Relaxed structures from a DFT study of interstitial O at the coincidence interface of Al3Sc(111) with O-terminated α-quartz SiO2(0001)

They can include metastable forms and reference structures, such as a clean host or a free molecule. Learned potentials proposed many of the starting structures, and made any amorphous part.

A slab (Al60O49Sc20Si20, net moment 1.6 μB), relaxed in r2SCAN with the first 24 atoms held:
149
Lattice="8.6688 5.0049 0 -8.6688 5.0049 0 0 0 38.53" pbc="T T F"
Si -1.861 3.516 15.063
Si -6.321 6.066 15.087
Si 2.376 6.011 15.206
Si -1.43 8.113 15.268
O 2.099 2.583 15.479
O -2.145 4.993 15.578
O 1.904 7.372 15.944
O 7.324 4.431 16.205
O -1.459 2.54 16.318
O -6.461 5.19 16.513
O -0.917 7.055 16.489
O 2.559 5.065 16.567
Al 2.22 3.282 17.142
Al -2.137 5.674 17.226
Al 2.312 8.431 17.369
Sc 6.624 5.895 17.591
Al -0.446 3.307 17.721
Sc 0.767 5.935 17.681
Al -0.732 8.459 17.805
Al 0.95 0.931 17.948
Al -3.807 3.241 17.94
Al 5.022 3.236 17.925
Al 3.835 5.717 17.895
Sc -4.898 5.806 17.953
O -3.63 6.89 6.495
O 5.608 6.525 6.591
O 0.321 4.591 6.688
O 1.134 9.069 6.747
O 3.015 3.188 7.56
O 6.405 5.558 7.606
O 1.835 8.013 7.748
Si -4.371 7.16 7.883
O 1.747 2.621 8.001
Si 0.678 3.916 8.087
Si 5.175 6.474 8.148
Si 0.675 9.01 8.297
O 3.815 5.803 8.625
O -4.994 5.88 8.665
O -0.741 8.433 8.747
O -0.553 3.215 8.88
O -3.351 7.87 8.942
O 1.303 5.026 9.099
O -3.141 2.672 9.159
O -7.523 5.138 9.349
Si 2.665 5.577 9.723
Si -2.022 8.302 9.709
Si -6.056 5.649 9.839
Si -1.786 3.173 9.89
O 2.302 6.988 10.439
O -2.106 4.618 10.539
O 6.356 4.719 10.456
O 2.458 1.958 10.776
O -5.457 4.479 10.8
O 3.226 4.531 10.848
O -1.648 7.218 10.861
O -1.448 2.134 11.101
Si 2.853 8.083 11.474
Si 6.972 5.641 11.628
Si -1.724 5.784 11.573
Si 2.834 3.216 11.694
O 8.357 4.975 12.12
O 4.176 7.496 12.187
O -0.292 5.449 12.254
O 1.54 3.552 12.599
O 1.725 8.307 12.621
O 4.066 2.843 12.695
O -2.842 5.861 12.758
O 5.952 5.703 12.912
Si 0.579 9.247 13.228
Si 0.431 4.46 13.298
Si 4.848 6.76 13.435
Si -3.779 6.827 13.635
O -0.648 3.489 14
O -7.426 5.408 14.133
O -0.358 8.246 14.097
O 3.714 5.997 14.336
O -3.177 2.853 14.414
O 1.113 5.399 14.446
O -4.817 5.902 14.5
O -2.872 7.712 14.687
Sc -2.069 4.224 19.995
Al 2.331 6.655 20.021
Sc 0.826 9.113 20.045
Al -0.651 1.693 20.105
Al 0.844 4.218 20.103
Al 6.563 4.193 20.078
Al -0.625 6.667 20.102
Al 2.267 1.636 20.18
Al -4.954 4.171 20.239
Al -3.532 6.697 20.224
Al 5.188 6.651 20.172
Sc 3.682 4.128 20.251
Al -2.068 2.508 22.464
Sc 0.823 2.509 22.483
Al 3.712 2.481 22.54
Al -6.418 4.992 22.503
Al -3.507 4.984 22.508
Al -0.632 5.009 22.459
Al 2.24 5.012 22.499
Al 5.154 5.01 22.53
Al 8.045 5.013 22.472
Sc -2.063 7.525 22.486
Al 0.814 7.504 22.472
Sc 3.696 7.484 22.511
Al 0.812 0.842 24.847
Al -0.629 3.343 24.843
Sc 0.816 5.854 24.848
Al -0.624 8.35 24.849
Al -3.519 3.339 24.856
Al 2.251 3.34 24.87
Al 5.153 3.337 24.865
Sc -4.966 5.833 24.877
Al -2.071 5.849 24.855
Al 3.7 5.841 24.873
Sc 6.593 5.841 24.851
Al 2.255 8.343 24.866
Al -0.635 1.681 27.195
Al 2.266 1.671 27.23
Al -4.967 4.182 27.248
Sc -2.076 4.18 27.183
Al 0.803 4.188 27.221
Sc 3.691 4.165 27.23
Al 6.592 4.176 27.219
Al -3.52 6.674 27.237
Al -0.625 6.674 27.24
Al 5.144 6.677 27.223
Sc 0.818 9.188 27.219
Al 2.25 6.676 27.253
Sc 0.794 2.49 29.537
Al -2.062 2.567 29.539
Al 8.027 5.038 29.548
Al 3.697 2.509 29.639
Al -3.478 5.02 29.609
Al 5.085 5.011 29.617
Sc 3.726 7.506 29.608
Sc -2.086 7.552 29.589
Al -6.43 4.971 29.679
Al -0.619 5.027 29.66
Al 2.178 5.014 29.675
Al 0.786 7.469 29.712
Sc 6.586 5.996 31.836
Al 2.304 3.341 31.944
Al 2.171 8.267 31.921
Al -0.544 8.615 31.913
Al 0.818 0.922 32.037
Al 5.144 3.492 31.979
Al 3.576 5.725 31.967
Sc -4.939 5.848 32.033
O 2.189 1.777 32.921

A slab (Al60O49Sc20Si20, net moment 1.6 μB), relaxed in r2SCAN with the first 24 atoms held:
149
Lattice="8.6688 5.0049 0 -8.6688 5.0049 0 0 0 38.53" pbc="T T F"
Si -1.861 3.516 15.063
Si -6.321 6.066 15.087
Si 2.376 6.011 15.206
Si -1.43 8.113 15.268
O 2.099 2.583 15.479
O -2.145 4.993 15.578
O 1.904 7.372 15.944
O 7.324 4.431 16.205
O -1.459 2.54 16.318
O -6.461 5.19 16.513
O -0.917 7.055 16.489
O 2.559 5.065 16.567
Al 2.22 3.282 17.142
Al -2.137 5.674 17.226
Al 2.312 8.431 17.369
Sc 6.624 5.895 17.591
Al -0.446 3.307 17.721
Sc 0.767 5.935 17.681
Al -0.732 8.459 17.805
Al 0.95 0.931 17.948
Al -3.807 3.241 17.94
Al 5.022 3.236 17.925
Al 3.835 5.717 17.895
Sc -4.898 5.806 17.953
O -3.624 6.888 6.498
O 5.612 6.523 6.591
O 0.32 4.585 6.685
O 1.134 9.07 6.748
O 3.016 3.185 7.557
O 6.409 5.557 7.607
O 1.836 8.014 7.748
Si -4.37 7.158 7.884
O 1.749 2.62 8.003
Si 0.679 3.915 8.086
Si 5.177 6.473 8.148
Si 0.675 9.011 8.297
O 3.817 5.802 8.624
O -4.994 5.879 8.666
O -0.74 8.433 8.747
O -0.551 3.215 8.883
O -3.35 7.869 8.942
O 1.304 5.028 9.095
O -3.139 2.672 9.157
O -7.523 5.138 9.35
Si 2.666 5.577 9.721
Si -2.021 8.302 9.71
Si -6.056 5.649 9.84
Si -1.786 3.174 9.89
O 2.303 6.988 10.438
O -2.106 4.619 10.54
O 6.356 4.719 10.456
O 2.458 1.957 10.777
O -5.456 4.479 10.8
O 3.226 4.531 10.846
O -1.647 7.218 10.861
O -1.449 2.135 11.102
Si 2.853 8.082 11.474
Si 6.972 5.641 11.628
Si -1.724 5.784 11.573
Si 2.835 3.216 11.694
O 8.357 4.976 12.12
O 4.176 7.495 12.187
O -0.291 5.449 12.254
O 1.541 3.552 12.6
O 1.725 8.306 12.62
O 4.067 2.843 12.694
O -2.841 5.861 12.758
O 5.951 5.702 12.912
Si 0.579 9.247 13.228
Si 0.431 4.46 13.298
Si 4.848 6.76 13.435
Si -3.779 6.828 13.635
O -0.648 3.488 14
O -7.425 5.407 14.133
O -0.358 8.246 14.097
O 3.714 5.997 14.337
O -3.177 2.853 14.413
O 1.112 5.399 14.446
O -4.818 5.903 14.499
O -2.872 7.712 14.687
Sc -2.069 4.223 19.995
Al 2.329 6.652 20.022
Sc 0.825 9.111 20.045
Al -0.649 1.693 20.106
Al 0.844 4.214 20.104
Al 6.563 4.192 20.078
Al -0.626 6.664 20.102
Al 2.266 1.637 20.183
Al -4.955 4.17 20.237
Al 5.189 6.65 20.171
Al -3.532 6.698 20.224
Sc 3.682 4.129 20.253
Al -2.068 2.509 22.462
Sc 0.821 2.507 22.495
Al 3.71 2.483 22.544
Al -6.419 4.989 22.503
Al -3.509 4.985 22.501
Al -0.634 5.007 22.461
Al 2.235 5.009 22.504
Al 5.152 5.011 22.532
Al 8.047 5.012 22.474
Sc -2.064 7.528 22.487
Al 0.81 7.5 22.48
Sc 3.691 7.48 22.503
Al 0.819 0.832 24.847
Al -3.527 3.339 24.829
Sc 6.601 5.846 24.849
Al -2.075 5.858 24.838
Al -0.621 3.331 24.851
Al 2.249 3.332 24.892
Al 5.153 3.341 24.87
Sc -4.97 5.838 24.877
Sc 0.803 5.831 24.87
Al 3.692 5.827 24.865
Al -0.625 8.343 24.856
Al 2.251 8.331 24.859
Sc -2.095 4.199 27.137
Al -0.598 1.688 27.219
Al -4.98 4.186 27.21
Al 6.612 4.187 27.233
Al -3.51 6.701 27.22
Al -0.637 6.677 27.239
Al 5.105 6.678 27.155
Sc 0.83 9.165 27.223
Al 2.253 1.684 27.264
Al 0.788 4.176 27.342
Sc 3.7 4.184 27.257
Al 2.231 6.648 27.253
Al -2.114 2.556 29.344
Al -3.499 5.021 29.501
Al 8.076 4.983 29.545
Sc 3.708 7.524 29.536
Al 3.759 2.546 29.605
Al -6.389 4.948 29.647
Al 5.187 5.084 29.647
Sc -2.077 7.514 29.606
Sc 0.835 2.444 29.759
Al 2.228 5.013 29.805
Al 0.78 7.426 29.759
Al -0.706 4.908 29.862
O -0.992 3.186 30.716
Sc -1.732 1.383 31.729
Sc -4.738 5.839 31.858
Al 2.234 8.283 31.937
Al -0.564 8.593 31.931
Al 2.65 3.352 32.001
Al 5.327 3.653 32.039
Al 3.81 5.894 31.957
Al 1.094 0.673 32.158

A slab (Al60O49Sc20Si20, net moment 1.6 μB), relaxed in r2SCAN with the first 24 atoms held:
149
Lattice="8.6688 5.0049 0 -8.6688 5.0049 0 0 0 38.53" pbc="T T F"
Si -1.861 3.516 15.063
Si -6.321 6.066 15.087
Si 2.376 6.011 15.206
Si -1.43 8.113 15.268
O 2.099 2.583 15.479
O -2.145 4.993 15.578
O 1.904 7.372 15.944
O 7.324 4.431 16.205
O -1.459 2.54 16.318
O -6.461 5.19 16.513
O -0.917 7.055 16.489
O 2.559 5.065 16.567
Al 2.22 3.282 17.142
Al -2.137 5.674 17.226
Al 2.312 8.431 17.369
Sc 6.624 5.895 17.591
Al -0.446 3.307 17.721
Sc 0.767 5.935 17.681
Al -0.732 8.459 17.805
Al 0.95 0.931 17.948
Al -3.807 3.241 17.94
Al 5.022 3.236 17.925
Al 3.835 5.717 17.895
Sc -4.898 5.806 17.953
O -3.624 6.889 6.498
O 5.614 6.521 6.592
O 0.319 4.587 6.687
O 1.131 9.074 6.746
O 3.015 3.186 7.558
O 6.41 5.556 7.611
O 1.834 8.016 7.743
Si -4.37 7.159 7.884
O 1.748 2.62 8.004
Si 0.679 3.915 8.087
Si 5.178 6.473 8.149
Si 0.674 9.011 8.296
O 3.817 5.803 8.624
O -4.994 5.879 8.665
O -0.74 8.432 8.748
O -0.552 3.216 8.883
O -3.351 7.869 8.942
O 1.304 5.028 9.096
O -3.14 2.673 9.157
O -7.522 5.137 9.35
Si 2.666 5.577 9.721
Si -2.022 8.302 9.71
Si -6.056 5.649 9.84
Si -1.786 3.174 9.89
O 2.303 6.988 10.437
O -2.107 4.619 10.54
O 6.356 4.719 10.456
O 2.458 1.957 10.777
O -5.456 4.479 10.8
O 3.226 4.531 10.846
O -1.648 7.219 10.862
O -1.45 2.135 11.102
Si 2.853 8.083 11.473
Si 6.971 5.641 11.628
Si -1.724 5.784 11.573
Si 2.835 3.216 11.694
O 8.357 4.976 12.12
O 4.175 7.495 12.188
O -0.291 5.449 12.254
O 1.541 3.552 12.599
O 1.724 8.306 12.619
O 4.067 2.843 12.694
O -2.841 5.861 12.759
O 5.951 5.702 12.912
Si 0.579 9.247 13.227
Si 0.431 4.46 13.298
Si 4.848 6.76 13.435
Si -3.779 6.828 13.635
O -0.648 3.489 14
O -7.425 5.407 14.133
O -0.359 8.246 14.097
O 3.714 5.997 14.337
O -3.177 2.854 14.413
O 1.113 5.399 14.446
O -4.817 5.903 14.5
O -2.872 7.713 14.687
Sc -2.07 4.224 19.995
Al 2.331 6.654 20.026
Sc 0.826 9.113 20.043
Al -0.652 1.692 20.104
Al 0.844 4.216 20.101
Al 6.564 4.193 20.078
Al -0.623 6.666 20.103
Al 2.267 1.635 20.182
Al -4.954 4.168 20.241
Al -3.532 6.697 20.224
Al 5.187 6.652 20.175
Sc 3.681 4.127 20.252
Al -2.068 2.512 22.464
Sc 0.821 2.51 22.485
Al 3.712 2.484 22.545
Al -6.417 4.99 22.504
Al -3.509 4.984 22.508
Al -0.632 5.009 22.458
Al 2.24 5.011 22.502
Al 5.154 5.011 22.529
Al 8.046 5.013 22.466
Sc -2.063 7.526 22.483
Al 0.815 7.504 22.475
Sc 3.697 7.483 22.522
Al 0.816 0.833 24.833
Al -0.626 3.341 24.849
Al -2.068 5.847 24.845
Sc 6.593 5.849 24.843
Al -0.629 8.347 24.838
Al -3.528 3.335 24.871
Al 2.253 3.341 24.872
Al 5.153 3.341 24.862
Sc -4.969 5.827 24.884
Al 3.701 5.839 24.888
Sc 0.82 5.85 24.855
Al 2.263 8.332 24.876
Al -0.623 1.672 27.186
Al 2.248 1.664 27.231
Sc -2.069 4.178 27.185
Sc 3.696 4.158 27.246
Al 6.588 4.216 27.212
Al -3.505 6.702 27.181
Al -0.621 6.675 27.227
Sc 0.793 9.175 27.188
Al -4.971 4.18 27.299
Al 0.817 4.203 27.254
Al 2.272 6.687 27.314
Al 5.113 6.687 27.251
Al -1.975 2.429 29.452
Al -3.346 5.063 29.535
Sc -2.11 7.582 29.528
Al 3.703 2.431 29.598
Sc 0.811 2.475 29.579
Al -6.543 4.963 29.582
Al -0.593 5.044 29.633
Al 8.048 4.998 29.587
Al 5.024 5.027 29.652
Al 0.77 7.47 29.702
Al 2.19 5.009 29.761
Sc 3.791 7.637 29.858
O -3.786 4.093 30.997
Sc -4.87 5.517 31.815
Al 2.4 3.193 31.929
Sc 6.535 5.936 31.854
Al -0.693 8.469 31.94
Al 0.843 0.713 32.008
Al 5.083 3.372 32.028
Al 3.567 5.679 32.049
Al 1.92 8.162 32.084

A slab (Al60O49Sc20Si20, net moment 0.4 μB), relaxed in r2SCAN with the first 24 atoms held:
149
Lattice="8.6688 5.0049 0 -8.6688 5.0049 0 0 0 38.53" pbc="T T F"
Si -1.861 3.516 15.063
Si -6.321 6.066 15.087
Si 2.376 6.011 15.206
Si -1.43 8.113 15.268
O 2.099 2.583 15.479
O -2.145 4.993 15.578
O 1.904 7.372 15.944
O 7.324 4.431 16.205
O -1.459 2.54 16.318
O -6.461 5.19 16.513
O -0.917 7.055 16.489
O 2.559 5.065 16.567
Al 2.22 3.282 17.142
Al -2.137 5.674 17.226
Al 2.312 8.431 17.369
Sc 6.624 5.895 17.591
Al -0.446 3.307 17.721
Sc 0.767 5.935 17.681
Al -0.732 8.459 17.805
Al 0.95 0.931 17.948
Al -3.807 3.241 17.94
Al 5.022 3.236 17.925
Al 3.835 5.717 17.895
Sc -4.898 5.806 17.953
O -3.541 6.866 6.548
O 0.341 4.484 6.63
O 5.608 6.564 6.592
O 1.114 9.015 6.748
O -0.546 5.441 7.002
O 3.019 3.183 7.55
O 6.419 5.59 7.592
O 1.796 7.964 7.767
Si -4.353 7.147 7.872
O 1.737 2.589 7.961
Si 0.698 3.865 8.144
Si 5.177 6.481 8.148
Si 0.649 8.989 8.297
O 3.826 5.791 8.622
O -5.009 5.873 8.652
O -0.776 8.438 8.743
O -0.587 3.223 8.854
O -3.398 7.878 8.993
O 1.333 4.998 9.089
O -3.157 2.677 9.168
O -7.535 5.128 9.332
Si 2.688 5.561 9.73
Si -2.048 8.305 9.72
Si -6.067 5.642 9.823
Si -1.806 3.185 9.896
O 2.307 6.969 10.438
O -2.106 4.632 10.536
O 6.352 4.733 10.458
O 2.437 1.953 10.762
O -5.472 4.472 10.786
O 3.236 4.518 10.855
O -1.648 7.232 10.877
O -1.439 2.145 11.093
Si 2.846 8.077 11.469
Si 6.975 5.651 11.628
Si -1.72 5.792 11.578
Si 2.833 3.198 11.692
O 8.359 4.986 12.119
O -0.284 5.444 12.245
O 4.173 7.502 12.185
O 1.54 3.545 12.595
O 1.714 8.3 12.609
O 4.064 2.818 12.687
O -2.833 5.851 12.766
O 5.955 5.717 12.91
Si 0.577 9.248 13.225
Si 0.434 4.457 13.296
Si 4.845 6.768 13.435
Si -3.776 6.817 13.64
O -0.65 3.489 13.996
O -7.419 5.405 14.127
O -0.362 8.249 14.093
O 3.712 6 14.332
O -3.181 2.86 14.413
O 1.115 5.398 14.441
O -4.815 5.897 14.505
O -2.871 7.713 14.683
Sc -2.069 4.223 19.995
Al 2.33 6.654 20.022
Sc 0.826 9.113 20.046
Al -0.65 1.692 20.105
Al 0.844 4.216 20.102
Al 6.563 4.192 20.079
Al -0.626 6.667 20.101
Al 2.265 1.636 20.179
Al -4.955 4.17 20.239
Al -3.532 6.698 20.223
Al 5.188 6.651 20.173
Sc 3.682 4.128 20.252
Al -2.069 2.507 22.466
Sc 0.821 2.508 22.484
Al 3.711 2.48 22.539
Al -6.419 4.991 22.503
Al -3.507 4.983 22.506
Al -0.634 5.007 22.459
Al 2.239 5.01 22.502
Al 5.154 5.01 22.532
Al 8.045 5.012 22.474
Sc -2.064 7.524 22.487
Al 0.813 7.501 22.473
Sc 3.694 7.483 22.51
Al 0.812 0.84 24.848
Sc 0.812 5.846 24.848
Al -0.625 8.346 24.849
Al -3.523 3.337 24.856
Al -0.628 3.34 24.851
Al 2.249 3.338 24.87
Al 5.154 3.336 24.866
Sc -4.97 5.834 24.871
Al -2.074 5.849 24.855
Al 3.7 5.841 24.875
Sc 6.595 5.843 24.854
Al 2.253 8.338 24.864
Al -0.636 1.678 27.219
Al 2.256 1.672 27.232
Al -4.972 4.175 27.229
Sc -2.08 4.175 27.187
Al 0.802 4.186 27.244
Sc 3.694 4.172 27.231
Al 6.593 4.177 27.219
Al -3.521 6.678 27.218
Al -0.63 6.67 27.239
Al 2.244 6.669 27.249
Al 5.143 6.675 27.227
Sc 0.811 9.179 27.219
Sc 0.811 2.468 29.589
Al 3.702 2.514 29.591
Al -2.055 2.559 29.569
Al -6.434 4.95 29.624
Al -3.474 5.007 29.571
Al 5.078 5.025 29.625
Al 8.039 5.014 29.587
Sc -2.117 7.544 29.583
Sc 3.719 7.526 29.602
Al -0.622 5.02 29.67
Al 2.181 5.008 29.723
Al 0.768 7.461 29.722
Al 2.403 3.298 31.938
Sc -4.876 5.787 31.87
Sc 6.578 5.955 31.868
Al -0.6 8.503 31.929
Al 0.892 0.734 32.028
Al 5.088 3.473 32.03
Al 3.594 5.776 31.954
Al 2.139 8.305 31.951

A slab (Al60O49Sc20Si20, net moment 1.6 μB), relaxed in r2SCAN with the first 24 atoms held:
149
Lattice="8.6688 5.0049 0 -8.6688 5.0049 0 0 0 38.53" pbc="T T F"
Si -1.861 3.516 15.063
Si -6.321 6.066 15.087
Si 2.376 6.011 15.206
Si -1.43 8.113 15.268
O 2.099 2.583 15.479
O -2.145 4.993 15.578
O 1.904 7.372 15.944
O 7.324 4.431 16.205
O -1.459 2.54 16.318
O -6.461 5.19 16.513
O -0.917 7.055 16.489
O 2.559 5.065 16.567
Al 2.22 3.282 17.142
Al -2.137 5.674 17.226
Al 2.312 8.431 17.369
Sc 6.624 5.895 17.591
Al -0.446 3.307 17.721
Sc 0.767 5.935 17.681
Al -0.732 8.459 17.805
Al 0.95 0.931 17.948
Al -3.807 3.241 17.94
Al 5.022 3.236 17.925
Al 3.835 5.717 17.895
Sc -4.898 5.806 17.953
O 1.627 8.711 6.338
O -3.613 6.89 6.503
O 5.688 6.467 6.625
O 0.549 9.662 6.637
O 0.324 4.594 6.68
O 3.037 3.2 7.575
O 6.466 5.528 7.677
O 1.76 8.073 7.661
Si -4.355 7.155 7.884
O 1.764 2.634 7.996
Si 0.69 3.928 8.075
Si 5.221 6.45 8.175
Si 0.583 9.126 8.205
O 3.844 5.798 8.626
O -5 5.873 8.652
O -0.728 8.423 8.779
O -0.53 3.226 8.891
O -3.349 7.854 8.967
O 1.323 5.038 9.086
O -3.119 2.676 9.156
O -7.522 5.141 9.326
Si 2.681 5.582 9.717
Si -2.021 8.299 9.728
Si -6.063 5.659 9.829
Si -1.767 3.183 9.893
O 2.322 7.004 10.413
O -2.1 4.627 10.54
O 6.355 4.725 10.461
O 2.453 1.973 10.757
O -5.469 4.497 10.802
O 3.229 4.543 10.856
O -1.647 7.227 10.889
O -1.439 2.14 11.104
Si 2.851 8.092 11.465
Si 6.973 5.648 11.632
Si -1.719 5.784 11.583
Si 2.837 3.219 11.69
O 8.356 4.98 12.124
O 4.173 7.51 12.187
O -0.285 5.444 12.256
O 1.547 3.548 12.604
O 1.716 8.299 12.609
O 4.071 2.832 12.684
O -2.837 5.85 12.769
O 5.948 5.713 12.91
Si 0.579 9.244 13.225
Si 0.435 4.455 13.301
Si 4.843 6.769 13.432
Si -3.777 6.824 13.635
O -0.647 3.485 14.001
O -7.419 5.402 14.13
O -0.357 8.245 14.098
O 3.711 6.002 14.332
O -3.18 2.858 14.415
O 1.112 5.396 14.45
O -4.816 5.904 14.503
O -2.872 7.714 14.684
Sc -2.069 4.223 19.996
Al 2.33 6.654 20.022
Sc 0.826 9.113 20.046
Al -0.65 1.692 20.105
Al 0.844 4.216 20.102
Al 6.563 4.192 20.079
Al -0.626 6.667 20.102
Al 2.266 1.636 20.179
Al -4.955 4.17 20.239
Al -3.532 6.698 20.223
Al 5.188 6.651 20.173
Sc 3.682 4.128 20.252
Al -2.069 2.507 22.466
Sc 0.821 2.508 22.484
Al 3.711 2.48 22.54
Al -6.419 4.991 22.503
Al -3.508 4.983 22.506
Al -0.634 5.007 22.459
Al 2.239 5.01 22.502
Al 5.154 5.01 22.532
Al 8.045 5.012 22.474
Sc -2.064 7.524 22.487
Al 0.813 7.501 22.474
Sc 3.694 7.483 22.51
Al 0.812 0.84 24.848
Sc 0.812 5.846 24.849
Al -0.625 8.346 24.85
Al -3.523 3.337 24.856
Al -0.629 3.34 24.851
Al 2.249 3.338 24.87
Al 5.154 3.336 24.866
Sc -4.97 5.834 24.871
Al -2.074 5.849 24.855
Al 3.7 5.841 24.875
Sc 6.595 5.843 24.854
Al 2.253 8.338 24.865
Al -0.636 1.678 27.219
Al 2.256 1.672 27.232
Al -4.972 4.175 27.229
Sc -2.08 4.175 27.187
Al 0.802 4.186 27.244
Sc 3.693 4.172 27.231
Al 6.592 4.177 27.219
Al -3.521 6.678 27.218
Al -0.63 6.67 27.24
Al 2.244 6.669 27.25
Al 5.143 6.675 27.228
Sc 0.811 9.179 27.22
Sc 0.811 2.468 29.589
Al 3.702 2.514 29.591
Al -2.055 2.559 29.569
Al -6.434 4.95 29.625
Al -3.474 5.007 29.571
Al 5.078 5.025 29.625
Al 8.039 5.014 29.587
Sc -2.117 7.544 29.583
Sc 3.718 7.526 29.602
Al -0.622 5.02 29.67
Al 2.181 5.008 29.723
Al 0.768 7.461 29.722
Al 2.403 3.298 31.938
Sc -4.876 5.787 31.871
Sc 6.578 5.955 31.868
Al -0.6 8.504 31.929
Al 0.892 0.734 32.028
Al 5.088 3.473 32.03
Al 3.594 5.776 31.955
Al 2.138 8.305 31.951

A slab (Al60O48Sc20Si20, net moment 1.4 μB), relaxed in r2SCAN with the first 24 atoms held:
148
Lattice="8.6688 5.0049 0 -8.6688 5.0049 0 0 0 38.53" pbc="T T F"
Si -1.861 3.516 15.063
Si -6.321 6.066 15.087
Si 2.376 6.011 15.206
Si -1.43 8.113 15.268
O 2.099 2.583 15.479
O -2.145 4.993 15.578
O 1.904 7.372 15.944
O 7.324 4.431 16.205
O -1.459 2.54 16.318
O -6.461 5.19 16.513
O -0.917 7.055 16.489
O 2.559 5.065 16.567
Al 2.22 3.282 17.142
Al -2.137 5.674 17.226
Al 2.312 8.431 17.369
Sc 6.624 5.895 17.591
Al -0.446 3.307 17.721
Sc 0.767 5.935 17.681
Al -0.732 8.459 17.805
Al 0.95 0.931 17.948
Al -3.807 3.241 17.94
Al 5.022 3.236 17.925
Al 3.835 5.717 17.895
Sc -4.898 5.806 17.953
O 5.317 6.747 6.528
O -3.713 6.916 6.49
O 0.332 4.623 6.701
O 0.508 9.646 6.688
O 6.187 5.697 7.36
O 2.971 3.196 7.565
Si -4.418 7.181 7.925
O 1.704 2.61 7.992
O 1.874 7.95 8.045
Si 0.638 3.889 8.118
Si 5.021 6.555 8.109
Si 0.688 9.003 8.173
O 3.744 5.794 8.656
O -5.018 5.895 8.69
O -0.758 8.446 8.699
O -0.638 3.199 8.82
O -3.348 7.886 8.908
O 1.226 5.009 9.119
O -3.202 2.665 9.178
O -7.553 5.115 9.33
Si 2.602 5.545 9.749
Si -1.999 8.305 9.675
Si -6.103 5.578 9.837
Si -1.835 3.157 9.884
O 6.35 4.706 10.45
O -2.114 4.606 10.539
O 2.249 6.853 10.621
O -5.458 4.386 10.74
O 2.427 1.851 10.841
O 3.194 4.414 10.775
O -1.666 7.206 10.833
O -1.457 2.123 11.084
Si 2.844 8.043 11.502
Si 6.969 5.627 11.614
Si -1.732 5.783 11.56
Si 2.809 3.152 11.69
O 8.356 4.973 12.121
O 4.196 7.507 12.209
O -0.302 5.449 12.253
O 1.528 3.543 12.597
O 4.047 2.83 12.707
O 1.759 8.344 12.674
O -2.843 5.861 12.756
O 5.959 5.696 12.912
Si 0.578 9.262 13.235
Si 0.428 4.462 13.291
Si 4.857 6.751 13.442
Si -3.781 6.821 13.635
O -0.649 3.492 14.004
O -0.358 8.252 14.102
O -7.452 5.431 14.152
O 3.721 5.991 14.349
O -3.176 2.839 14.436
O 1.114 5.398 14.444
O -4.816 5.894 14.511
O -2.873 7.705 14.694
Sc -2.07 4.223 19.997
Al 2.33 6.654 20.023
Sc 0.825 9.113 20.047
Al -0.651 1.692 20.105
Al 0.843 4.217 20.103
Al 6.562 4.192 20.08
Al -0.626 6.666 20.103
Al 2.266 1.636 20.18
Al -4.955 4.17 20.24
Al -3.532 6.698 20.224
Al 5.188 6.651 20.174
Sc 3.681 4.128 20.253
Al -2.07 2.507 22.466
Sc 0.82 2.507 22.484
Al 3.711 2.479 22.54
Al -6.42 4.99 22.504
Al -3.508 4.983 22.507
Al -0.635 5.007 22.46
Al 2.239 5.01 22.502
Al 5.154 5.009 22.532
Al 8.045 5.012 22.475
Sc -2.064 7.524 22.489
Al 0.812 7.5 22.474
Sc 3.694 7.482 22.512
Al 0.811 0.84 24.848
Sc 0.811 5.846 24.849
Al -3.524 3.337 24.857
Al -0.629 3.339 24.852
Al 2.248 3.338 24.871
Al 5.154 3.336 24.866
Sc -4.97 5.833 24.872
Al -2.074 5.849 24.856
Al 3.7 5.841 24.876
Sc 6.594 5.842 24.854
Al -0.626 8.346 24.851
Al 2.253 8.338 24.866
Al -0.636 1.677 27.22
Al 2.256 1.672 27.232
Al -4.973 4.174 27.23
Sc -2.081 4.175 27.188
Al 0.801 4.186 27.245
Sc 3.693 4.172 27.232
Al 6.592 4.177 27.22
Al -3.521 6.677 27.218
Al -0.631 6.67 27.24
Al 5.142 6.674 27.228
Sc 0.81 9.179 27.22
Al 2.244 6.669 27.25
Sc 0.811 2.468 29.59
Al 3.701 2.514 29.592
Al -2.056 2.559 29.569
Al -6.434 4.95 29.625
Al -3.474 5.007 29.572
Al 5.078 5.025 29.626
Al 8.038 5.014 29.588
Sc -2.117 7.543 29.584
Sc 3.718 7.526 29.603
Al -0.622 5.019 29.671
Al 2.181 5.008 29.724
Al 0.767 7.461 29.723
Al 2.402 3.297 31.939
Sc -4.877 5.787 31.871
Sc 6.577 5.955 31.868
Al -0.601 8.503 31.93
Al 0.891 0.733 32.029
Al 5.087 3.473 32.031
Al 3.593 5.775 31.955
Al 2.138 8.304 31.951
